Relaxed structures from a DFT study of Te on Si's site at the 30° Shockley partial in Si (Fd-3m)

They can include metastable forms and reference structures, such as a clean host or a free molecule. Learned potentials proposed many of the starting structures, and made any amorphous part.

The defect in the dipole's cell (Si575Te), relaxed in r2SCAN:
576
Lattice="20.5541 -18.8822 0.9265 19.5229 18.8822 -0.7957 0 0 15.3992" pbc="T T T"
Si 11.992 9.03 -0.312
Si 27.565 9.818 -0.271
Si 25.374 6.669 -0.171
Si 25.358 9.018 -0.185
Si 14.233 9.807 -0.201
Si 14.262 12.174 -0.182
Si 16.547 3.531 -0.079
Si 23.211 3.528 -0.056
Si 16.497 5.887 -0.148
Si 23.165 5.88 -0.119
Si 18.722 6.666 -0.12
Si 18.706 9.023 -0.139
Si 20.929 9.806 -0.136
Si 20.941 12.162 -0.111
Si 23.16 12.948 -0.137
Si 16.504 12.951 -0.12
Si 23.199 15.304 -0.073
Si 21.005 2.739 -0.034
Si 16.568 15.31 -0.05
Si 18.81 16.106 -0.026
Si 12.38 -0.413 0.143
Si 18.906 -0.4 0.091
Si 25.508 -0.407 0.111
Si 14.55 0.388 0.073
Si 21.108 0.385 0.077
Si 27.672 0.416 0.099
Si 19.045 -2.753 0.188
Si 12.423 -2.781 0.266
Si 25.74 -2.752 0.277
Si 28.082 -6.667 0.419
Si 10.288 -6.04 0.43
Si 10.286 -3.73 0.433
Si 8.049 -6.731 0.549
Si 30.318 -5.843 0.521
Si 30.32 -3.453 0.472
Si 5.882 -2.773 0.664
Si 32.594 -2.722 0.822
Si 5.962 -0.392 0.838
Si 3.8 0.41 0.925
Si 39.57 -0.409 1.053
Si 37.381 0.397 1.105
Si 4.071 2.764 1.155
Si 6.338 3.53 1.24
Si 32.808 -0.379 1.254
Si 6.38 5.894 1.32
Si 33.114 3.606 1.422
Si 33.133 5.944 1.47
Si 8.628 6.647 1.523
Si 28.686 6.716 1.61
Si 28.684 9.054 1.627
Si 10.875 9.839 1.587
Si 9.189 -0.627 1.712
Si 10.951 2.694 1.682
Si 30.907 2.865 1.658
Si 13.135 5.879 1.685
Si 26.489 5.9 1.749
Si 15.358 9.027 1.737
Si 24.25 9.799 1.749
Si 13.173 3.516 1.767
Si 26.522 3.55 1.815
Si 19.837 5.88 1.816
Si 15.366 6.666 1.762
Si 22.053 6.665 1.805
Si 22.034 9.017 1.787
Si 17.59 9.807 1.782
Si 24.254 12.148 1.771
Si 17.612 12.166 1.806
Si 19.841 12.952 1.823
Si 17.672 2.743 1.872
Si 24.325 2.743 1.874
Si 19.887 3.525 1.88
Si 19.896 15.308 1.891
Si 22.122 16.106 1.875
Si 15.592 -0.401 2.048
Si 22.212 -0.405 2.021
Si 28.804 -0.385 2.005
Si 11.247 0.367 2.038
Si 17.795 0.39 2.014
Si 24.395 0.39 2.005
Si 17.974 -16.116 2.082
Si 20.199 -15.319 2.067
Si 20.243 -12.962 2.144
Si 20.169 -3.54 2.124
Si 15.724 -2.755 2.133
Si 22.382 -2.756 2.136
Si 15.822 -12.16 2.195
Si 22.473 -12.179 2.165
Si 15.82 -9.812 2.225
Si 22.486 -9.82 2.199
Si 18.036 -9.029 2.19
Si 24.719 -9.042 2.25
Si 18.011 -6.677 2.182
Si 24.704 -6.68 2.233
Si 13.569 -5.909 2.241
Si 20.227 -5.894 2.177
Si 13.526 -3.555 2.193
Si 26.889 -3.532 2.24
Si 11.385 -9.07 2.342
Si 26.935 -5.893 2.315
Si 9.172 -2.886 2.324
Si 29.114 -2.712 2.326
Si 30.876 0.604 2.257
Si 29.201 -9.854 2.41
Si 11.374 -6.731 2.367
Si 31.449 -6.662 2.474
Si 6.942 -5.957 2.492
Si 6.964 -3.618 2.539
Si 33.7 -5.908 2.657
Si 33.748 -3.544 2.726
Si 7.262 0.364 2.692
Si 36.018 -2.776 2.805
Si 2.741 -0.408 2.844
Si 0.558 0.4 2.888
Si 36.299 -0.421 3.014
Si 34.133 0.384 3.088
Si 7.482 2.705 3.148
Si 34.207 2.762 3.291
Si 32.025 6.715 3.414
Si 9.75 3.433 3.539
Si 29.784 3.715 3.543
Si 9.754 5.824 3.482
Si 29.784 6.024 3.539
Si 11.993 9.029 3.539
Si 11.988 6.649 3.583
Si 14.232 9.811 3.649
Si 27.575 9.816 3.577
Si 14.314 2.736 3.735
Si 27.644 2.77 3.731
Si 16.491 5.883 3.704
Si 23.171 5.886 3.73
Si 18.717 6.665 3.732
Si 25.381 6.679 3.68
Si 18.705 9.022 3.711
Si 25.363 9.027 3.665
Si 20.929 9.807 3.715
Si 14.257 12.179 3.667
Si 20.947 12.164 3.738
Si 16.5 12.951 3.732
Si 23.17 12.95 3.712
Si 21.013 2.742 3.817
Si 16.538 3.525 3.775
Si 23.22 3.533 3.793
Si 16.559 15.309 3.801
Si 23.221 15.308 3.773
Si 18.8 16.106 3.827
Si 18.928 -0.397 3.943
Si 25.509 -0.398 3.943
Si 21.122 0.389 3.935
Si 27.684 0.404 3.892
Si 21.289 -16.115 3.983
Si 16.891 -15.314 4.029
Si 23.528 -15.32 4.014
Si 19.05 -2.751 4.039
Si 12.225 -0.43 4.049
Si 14.436 0.386 3.955
Si 16.921 -12.958 4.1
Si 23.581 -12.961 4.092
Si 19.141 -12.172 4.078
Si 19.146 -9.816 4.112
Si 21.37 -9.033 4.12
Si 21.348 -6.677 4.11
Si 16.9 -5.894 4.108
Si 23.573 -5.898 4.142
Si 16.844 -3.542 4.059
Si 23.517 -3.541 4.081
Si 12.416 -2.776 4.124
Si 25.737 -2.746 4.127
Si 25.822 -12.186 4.162
Si 12.507 -9.836 4.237
Si 25.845 -9.819 4.188
Si 14.712 -9.031 4.159
Si 14.691 -6.682 4.155
Si 28.085 -9.039 4.307
Si 28.091 -6.66 4.265
Si 10.244 -5.916 4.288
Si 10.226 -3.556 4.297
Si 30.343 -3.452 4.304
Si 8.043 -6.722 4.401
Si 30.33 -5.84 4.36
Si 5.924 -2.793 4.508
Si 32.635 -2.738 4.646
Si 6.143 -0.431 4.63
Si 3.939 0.392 4.734
Si 30.94 0.607 4.725
Si 39.531 -0.409 4.925
Si 33.004 -0.405 4.981
Si 37.349 0.397 4.975
Si 4.092 2.756 4.995
Si 6.353 3.521 5.074
Si 33.139 3.613 5.235
Si 6.389 5.889 5.161
Si 33.143 5.95 5.311
Si 30.939 2.865 5.365
Si 8.633 6.648 5.368
Si 10.875 9.845 5.436
Si 10.922 2.68 5.549
Si 13.124 5.871 5.54
Si 28.685 6.737 5.492
Si 28.682 9.069 5.495
Si 13.156 3.502 5.623
Si 26.494 5.902 5.599
Si 15.359 6.661 5.613
Si 15.355 9.024 5.585
Si 22.034 9.018 5.637
Si 17.589 9.805 5.632
Si 24.249 9.799 5.601
Si 24.249 12.146 5.627
Si 28.991 -0.352 5.73
Si 17.677 2.745 5.719
Si 24.338 2.749 5.723
Si 19.892 3.529 5.728
Si 26.536 3.55 5.656
Si 19.839 5.883 5.665
Si 22.054 6.667 5.653
Si 17.614 12.164 5.654
Si 19.844 12.952 5.67
Si 19.903 15.309 5.732
Si 22.131 16.108 5.715
Si 17.809 0.393 5.844
Si 17.973 -16.117 5.933
Si 20.197 -15.316 5.92
Si 15.619 -0.401 5.859
Si 22.239 -0.4 5.876
Si 24.435 0.396 5.861
Si 20.243 -12.959 5.995
Si 15.83 -12.154 6.039
Si 22.472 -12.171 6.017
Si 22.49 -9.812 6.049
Si 18.04 -9.025 6.042
Si 18.014 -6.673 6.036
Si 20.23 -5.89 6.029
Si 13.532 -3.557 6.043
Si 20.172 -3.536 5.977
Si 15.728 -2.755 5.976
Si 22.388 -2.752 5.988
Si 11.091 0.348 5.99
Si 15.825 -9.806 6.074
Si 24.723 -9.031 6.101
Si 24.715 -6.668 6.081
Si 13.575 -5.909 6.084
Si 26.915 -3.507 6.082
Si 11.386 -9.068 6.166
Si 11.378 -6.732 6.168
Si 26.95 -5.875 6.16
Si 29.153 -2.686 6.151
Si 29.203 -9.851 6.258
Si 31.447 -6.654 6.325
Si 9.145 -2.876 6.304
Si 6.936 -5.96 6.351
Si 6.945 -3.623 6.421
Si 33.698 -5.904 6.511
Si 33.747 -3.538 6.583
Si 2.794 -0.405 6.644
Si 7.097 0.394 6.647
Si 36.012 -2.77 6.658
Si 0.606 0.399 6.7
Si 36.231 -0.409 6.877
Si 34.049 0.417 6.938
Si 9.144 -0.623 6.962
Si 7.452 2.725 7.02
Si 34.187 2.777 7.13
Si 9.746 5.832 7.336
Si 32.031 6.721 7.256
Si 9.734 3.443 7.396
Si 29.841 3.584 7.351
Si 29.823 5.934 7.366
Si 11.983 6.654 7.435
Si 11.991 9.036 7.389
Si 27.564 9.824 7.431
Si 25.378 6.671 7.529
Si 25.36 9.02 7.515
Si 14.233 9.81 7.498
Si 14.262 12.176 7.513
Si 14.327 2.737 7.581
Si 27.664 2.77 7.571
Si 16.545 3.533 7.623
Si 23.222 3.534 7.64
Si 16.496 5.889 7.554
Si 23.168 5.885 7.579
Si 18.721 6.669 7.582
Si 18.705 9.025 7.562
Si 20.928 9.808 7.566
Si 20.94 12.164 7.591
Si 23.159 12.949 7.565
Si 16.505 12.952 7.579
Si 16.572 15.311 7.643
Si 23.197 15.305 7.629
Si 27.853 0.424 7.674
Si 21.015 2.741 7.665
Si 18.813 16.107 7.67
Si 21.302 -16.115 7.825
Si 12.375 -0.412 7.846
Si 18.91 -0.397 7.794
Si 25.635 -0.388 7.756
Si 14.543 0.389 7.778
Si 21.115 0.387 7.78
Si 16.881 -15.315 7.874
Si 23.539 -15.322 7.854
Si 16.919 -12.958 7.948
Si 23.587 -12.962 7.936
Si 19.14 -12.171 7.928
Si 16.839 -3.537 7.91
Si 23.535 -3.531 7.929
Si 19.047 -2.75 7.889
Si 25.828 -12.19 8.006
Si 19.15 -9.814 7.961
Si 25.848 -9.821 8.035
Si 14.709 -9.032 8.009
Si 21.374 -9.029 7.971
Si 14.683 -6.683 8.007
Si 21.357 -6.671 7.959
Si 16.893 -5.891 7.959
Si 23.584 -5.889 7.991
Si 12.422 -2.78 7.967
Si 25.762 -2.737 7.973
Si 12.495 -9.817 8.086
Si 28.09 -6.654 8.115
Si 10.288 -6.038 8.132
Si 10.284 -3.729 8.134
Si 28.086 -9.036 8.156
Si 30.326 -5.83 8.213
Si 30.333 -3.439 8.156
Si 8.048 -6.727 8.252
Si 5.88 -2.773 8.367
Si 32.616 -2.733 8.501
Si 5.957 -0.392 8.544
Si 3.794 0.41 8.632
Si 39.581 -0.409 8.745
Si 32.905 -0.388 8.827
Si 37.4 0.399 8.779
Si 4.07 2.765 8.856
Si 6.337 3.532 8.941
Si 6.379 5.897 9.02
Si 33.138 3.613 9.091
Si 33.145 5.95 9.156
Si 8.627 6.652 9.222
Si 30.924 2.913 9.3
Si 28.695 6.72 9.298
Si 28.686 9.057 9.327
Si 10.874 9.851 9.288
Si 9.186 -0.627 9.417
Si 10.949 2.694 9.383
Si 13.133 5.882 9.385
Si 26.501 5.895 9.442
Si 15.356 9.031 9.437
Si 24.251 9.798 9.45
Si 13.171 3.518 9.467
Si 26.547 3.543 9.501
Si 19.838 5.881 9.515
Si 15.364 6.669 9.462
Si 22.055 6.665 9.504
Si 22.035 9.017 9.487
Si 17.588 9.81 9.483
Si 24.254 12.147 9.472
Si 17.609 12.169 9.508
Si 19.838 12.954 9.524
Si 30.968 0.633 9.607
Si 17.676 2.744 9.569
Si 24.345 2.748 9.564
Si 19.892 3.527 9.577
Si 19.892 15.311 9.592
Si 22.118 16.107 9.577
Si 15.594 -0.401 9.748
Si 22.271 -0.399 9.695
Si 28.864 -0.367 9.676
Si 11.244 0.367 9.741
Si 17.797 0.391 9.713
Si 24.476 0.397 9.663
Si 17.982 -16.115 9.77
Si 20.204 -15.317 9.763
Si 20.247 -12.96 9.842
Si 20.179 -3.534 9.822
Si 15.724 -2.755 9.833
Si 22.397 -2.751 9.833
Si 15.831 -12.154 9.888
Si 22.476 -12.175 9.864
Si 15.826 -9.806 9.922
Si 22.491 -9.815 9.898
Si 18.041 -9.024 9.889
Si 24.723 -9.034 9.949
Si 18.017 -6.672 9.881
Si 24.714 -6.671 9.932
Si 13.57 -5.908 9.941
Si 20.234 -5.888 9.875
Si 13.527 -3.554 9.893
Si 26.909 -3.514 9.94
Si 11.387 -9.069 10.041
Si 26.947 -5.879 10.015
Si 9.171 -2.887 10.026
Si 29.141 -2.696 10.019
Si 29.2 -9.846 10.11
Si 11.376 -6.73 10.067
Si 31.446 -6.644 10.177
Si 6.942 -5.958 10.196
Si 6.963 -3.619 10.242
Si 33.702 -5.907 10.355
Si 33.761 -3.544 10.415
Si 7.259 0.365 10.393
Si 36.027 -2.77 10.499
Si 2.727 -0.406 10.551
Si 0.538 0.4 10.596
Si 36.314 -0.412 10.686
Si 34.145 0.402 10.715
Si 7.48 2.706 10.849
Si 34.211 2.769 10.971
Si 32.032 6.706 11.105
Si 9.749 3.434 11.239
Si 29.764 3.703 11.201
Si 9.753 5.827 11.181
Si 29.789 6.018 11.229
Si 11.991 9.034 11.238
Si 11.986 6.652 11.283
Si 27.579 9.808 11.281
Si 14.315 2.736 11.433
Si 27.637 2.766 11.441
Si 16.492 5.884 11.403
Si 23.176 5.882 11.427
Si 18.718 6.666 11.431
Si 25.387 6.671 11.375
Si 18.705 9.023 11.41
Si 25.365 9.021 11.364
Si 14.23 9.815 11.35
Si 20.929 9.807 11.414
Si 14.254 12.184 11.371
Si 20.946 12.164 11.438
Si 16.496 12.955 11.434
Si 23.168 12.95 11.412
Si 21.02 2.742 11.51
Si 16.54 3.526 11.473
Si 23.227 3.53 11.486
Si 16.553 15.315 11.505
Si 23.219 15.308 11.473
Si 18.792 16.107 11.529
Si 18.95 -0.397 11.629
Si 25.531 -0.397 11.634
Si 21.152 0.39 11.613
Si 27.711 0.402 11.594
Si 21.284 -16.114 11.683
Si 16.898 -15.314 11.718
Si 23.524 -15.32 11.715
Si 19.055 -2.75 11.736
Si 12.226 -0.43 11.748
Si 14.437 0.386 11.654
Si 16.923 -12.958 11.795
Si 23.58 -12.96 11.792
Si 19.142 -12.172 11.776
Si 19.147 -9.815 11.81
Si 21.371 -9.032 11.819
Si 21.351 -6.675 11.809
Si 16.902 -5.894 11.807
Si 23.577 -5.896 11.842
Si 16.848 -3.541 11.757
Si 23.528 -3.538 11.78
Si 12.416 -2.777 11.824
Si 25.75 -2.742 11.829
Si 25.822 -12.184 11.862
Si 12.509 -9.842 11.935
Si 25.846 -9.815 11.888
Si 14.713 -9.033 11.857
Si 14.692 -6.683 11.853
Si 28.086 -9.032 12.008
Si 28.091 -6.649 11.97
Si 10.245 -5.919 11.989
Si 10.226 -3.558 11.997
Si 30.336 -3.422 12.017
Si 8.046 -6.728 12.103
Si 30.331 -5.819 12.071
Si 5.922 -2.793 12.209
Si 32.652 -2.764 12.349
Si 6.138 -0.431 12.332
Si 3.932 0.392 12.436
Te 30.901 0.536 12.399
Si 39.495 -0.406 12.636
Si 33.214 -0.47 12.671
Si 37.299 0.398 12.691
Si 4.088 2.756 12.696
Si 6.35 3.521 12.774
Si 33.174 3.611 12.934
Si 6.387 5.889 12.861
Si 33.143 5.953 13.013
Si 30.933 3.034 13.088
Si 8.632 6.648 13.067
Si 10.873 9.844 13.137
Si 10.923 2.68 13.247
Si 13.125 5.87 13.237
Si 28.691 6.708 13.195
Si 28.686 9.049 13.197
Si 13.158 3.502 13.32
Si 26.491 5.895 13.3
Si 15.359 6.661 13.311
Si 15.355 9.024 13.284
Si 22.035 9.015 13.335
Si 17.588 9.805 13.331
Si 24.25 9.795 13.298
Si 24.25 12.144 13.325
Si 17.68 2.744 13.415
Si 24.324 2.743 13.426
Si 19.894 3.527 13.423
Si 26.519 3.543 13.36
Si 19.84 5.881 13.362
Si 22.056 6.662 13.35
Si 17.612 12.165 13.353
Si 19.842 12.952 13.37
Si 19.899 15.31 13.433
Si 22.127 16.108 13.416
Si 17.822 0.392 13.533
Si 17.959 -16.117 13.634
Si 20.188 -15.32 13.622
Si 15.628 -0.402 13.551
Si 22.238 -0.403 13.568
Si 28.697 -0.412 13.619
Si 24.431 0.391 13.554
Si 20.237 -12.963 13.695
Si 15.833 -12.157 13.737
Si 22.466 -12.177 13.717
Si 22.484 -9.819 13.748
Si 18.039 -9.027 13.741
Si 18.013 -6.674 13.735
Si 20.229 -5.892 13.728
Si 13.533 -3.56 13.741
Si 20.173 -3.538 13.674
Si 15.729 -2.756 13.674
Si 22.389 -2.755 13.686
Si 11.093 0.348 13.688
Si 15.823 -9.808 13.773
Si 24.716 -9.039 13.8
Si 24.705 -6.68 13.784
Si 13.575 -5.913 13.783
Si 26.903 -3.526 13.788
Si 11.386 -9.076 13.865
Si 11.379 -6.738 13.867
Si 26.935 -5.894 13.87
Si 29.127 -2.705 13.884
Si 29.201 -9.851 13.958
Si 31.443 -6.654 14.03
Si 6.937 -5.962 14.05
Si 9.146 -2.876 14.002
Si 6.946 -3.624 14.12
Si 33.692 -5.906 14.22
Si 33.74 -3.539 14.307
Si 2.783 -0.405 14.344
Si 7.101 0.394 14.344
Si 36.002 -2.77 14.368
Si 0.589 0.399 14.403
Si 36.181 -0.406 14.618
Si 9.148 -0.624 14.657
Si 33.98 0.426 14.74
Si 7.453 2.725 14.718
Si 34.173 2.786 14.858
Si 9.746 5.831 15.034
Si 32.022 6.705 14.964
Si 9.735 3.443 15.094
Si 29.815 3.535 15.11
Si 29.817 5.902 15.083
Si 11.984 6.65 15.133
Si 14.329 2.736 15.279
Si 27.618 2.758 15.288
Si 21.294 -16.116 15.527
Si 16.875 -15.317 15.583
Si 23.534 -15.324 15.554
Si 23.583 -12.965 15.636
Si 19.135 -12.175 15.629
Si 16.838 -3.54 15.609
Si 23.519 -3.544 15.632
Si 16.912 -12.959 15.653
Si 25.825 -12.194 15.706
Si 19.145 -9.819 15.662
Si 25.844 -9.825 15.735
Si 14.705 -9.039 15.709
Si 21.368 -9.036 15.671
Si 14.68 -6.688 15.706
Si 21.348 -6.679 15.659
Si 16.891 -5.895 15.658
Si 23.573 -5.899 15.693
Si 12.49 -9.828 15.787
Si 28.083 -9.044 15.857
